Relaxed structures: InP/Al0.5625Ga0.4375As0.625Sb0.375 on InP(110)

Each layer is strained to the substrate's lattice, and an alloy is one quasirandom cell.

Bulk Al0.5625Ga0.4375As0.625Sb0.375, strained in its (110) plane (9 Al, 10 As, 7 Ga and 6 Sb atoms), relaxed in r2SCAN+rVV10:
32
Lattice="8.3226 0 0 0 11.77 0 0 0 8.2301" pbc="T T T"
Ga 4.261 5.95 1.045
Al 8.211 5.965 1.043
Ga 4.161 0.071 1.136
Sb 2.083 4.47 1.059
As 6.246 4.476 1.071
Sb 2.08 10.245 1.066
Sb 6.24 10.254 1.056
Al 8.32 0.092 1.152
As 4.197 1.529 3.13
As 8.289 1.545 3.138
Al 6.236 2.999 3.098
As 4.196 7.304 3.115
As 8.286 7.301 3.115
Ga 2.082 8.609 3.091
Ga 2.09 2.901 3.186
Ga 6.24 8.722 3.179
Al 4.28 11.727 5.038
Al 8.207 11.733 5.039
As 2.08 4.481 5.099
As 6.241 4.475 5.113
Ga 4.166 5.863 5.124
Al 8.314 5.863 5.124
Sb 2.082 10.242 5.109
As 6.244 10.236 5.111
Al 2.088 3.048 7.074
Al 6.242 8.748 7.088
Sb 4.202 1.51 7.173
Sb 8.286 1.521 7.17
Al 6.239 3.166 7.206
As 4.19 7.305 7.169
As 8.292 7.303 7.167
Ga 2.083 8.666 7.197

A superlattice of the two layers (18 Al, 20 As, 14 Ga, 32 In, 32 P and 12 Sb atoms), relaxed in r2SCAN:
128
Lattice="8.3226 0 0 0 11.77 0 0 0 33.1055" pbc="T T T"
P 2.081 4.39 0.98
P 6.242 4.392 0.991
In 4.165 5.871 1.007
In 8.319 5.872 1.007
P 2.081 10.117 1.008
P 6.241 10.125 0.964
In 0.002 11.611 1.062
In 4.159 11.611 1.061
In 2.081 2.843 3.038
In 6.242 2.835 3.042
P 0.002 1.355 3.112
P 4.159 1.355 3.112
P 0.001 7.258 3.138
P 4.161 7.258 3.138
In 2.081 8.719 3.133
In 6.242 8.716 3.097
P 2.081 4.288 5.153
P 6.242 4.282 5.16
In 4.164 5.759 5.197
In 8.32 5.759 5.197
P 2.081 10.211 5.196
P 6.242 10.207 5.17
In 4.163 11.683 5.215
In 8.321 11.683 5.215
In 6.242 8.72 7.245
P -0.001 1.372 7.3
P 4.163 1.371 7.301
In 2.081 2.84 7.253
In 6.242 2.844 7.268
P 4.163 7.24 7.277
P 8.321 7.24 7.277
In 2.081 8.717 7.261
P 2.081 4.311 9.335
P 2.081 10.192 9.341
P 6.243 10.189 9.331
P 6.243 4.306 9.362
In 0 5.783 9.375
In 4.163 5.783 9.376
In 0 11.664 9.379
In 4.163 11.663 9.381
In 2.082 2.834 11.409
In 6.243 2.827 11.442
In 2.082 8.728 11.418
In 6.243 8.719 11.407
P 0.003 1.355 11.474
P 4.16 1.355 11.475
P 0.003 7.25 11.466
P 4.16 7.251 11.467
P 2.083 4.317 13.475
P 6.241 4.311 13.517
P 2.083 10.188 13.502
P 6.242 10.193 13.481
In 4.166 5.779 13.561
In 8.32 5.776 13.558
In 4.167 11.665 13.58
In 8.32 11.662 13.576
In 2.089 2.848 15.541
In 6.239 8.723 15.543
P 8.308 1.411 15.648
In 6.238 2.918 15.642
In 2.086 8.688 15.554
P 4.18 1.4 15.662
P 4.182 7.221 15.679
P 8.304 7.228 15.671
Ga 4.16 0.214 17.708
Al 0.002 0.259 17.701
Ga 4.26 5.977 17.709
Al 8.213 6 17.699
Sb 2.073 10.414 17.729
Sb 2.08 4.515 17.764
As 6.248 4.516 17.77
Sb 6.249 10.422 17.757
As 4.195 7.398 19.743
As 8.286 7.394 19.743
Ga 2.08 8.719 19.724
As 4.197 1.63 19.752
As 8.287 1.644 19.753
Al 6.236 3.092 19.798
Ga 6.241 8.828 19.833
Ga 2.088 2.991 19.891
Al 4.281 0.048 21.657
Al 8.205 0.052 21.653
As 2.078 4.593 21.781
As 6.241 4.589 21.786
Ga 4.165 5.977 21.776
Al 8.314 5.977 21.775
Sb 2.082 10.334 21.759
As 6.243 10.326 21.778
Al 2.086 3.149 23.747
Sb 4.201 1.609 23.794
Sb 8.285 1.618 23.787
As 4.188 7.414 23.823
As 8.292 7.411 23.817
Al 6.241 8.852 23.765
Al 6.239 3.264 23.863
Ga 2.082 8.774 23.861
Ga 4.26 6.047 25.918
Al 8.212 6.067 25.915
Ga 4.159 0.176 25.993
Al 8.32 0.203 26.011
Sb 2.08 4.568 25.967
As 6.247 4.578 25.953
Sb 2.077 10.349 25.967
Sb 6.241 10.361 25.962
As 4.198 1.638 27.982
As 8.285 1.656 27.992
Al 6.235 3.11 27.982
As 4.196 7.407 27.98
As 8.283 7.404 27.982
Ga 2.081 8.713 28.003
Ga 2.089 3.008 28.106
Ga 6.239 8.832 28.098
Al 4.277 0.066 29.879
Al 8.207 0.069 29.88
As 2.078 4.575 30.043
As 6.242 4.573 30.007
Ga 4.162 5.97 29.982
Al 8.318 5.97 29.984
As 6.242 10.346 30.044
Sb 2.08 10.358 30.021
Sb 4.175 1.6 32.008
Sb 8.309 1.603 32.01
As 4.176 7.45 31.984
As 8.308 7.447 31.98
Al 2.083 3.177 32.07
Al 6.24 3.202 32.072
Ga 2.081 8.804 32.142
Al 6.244 8.869 32.06
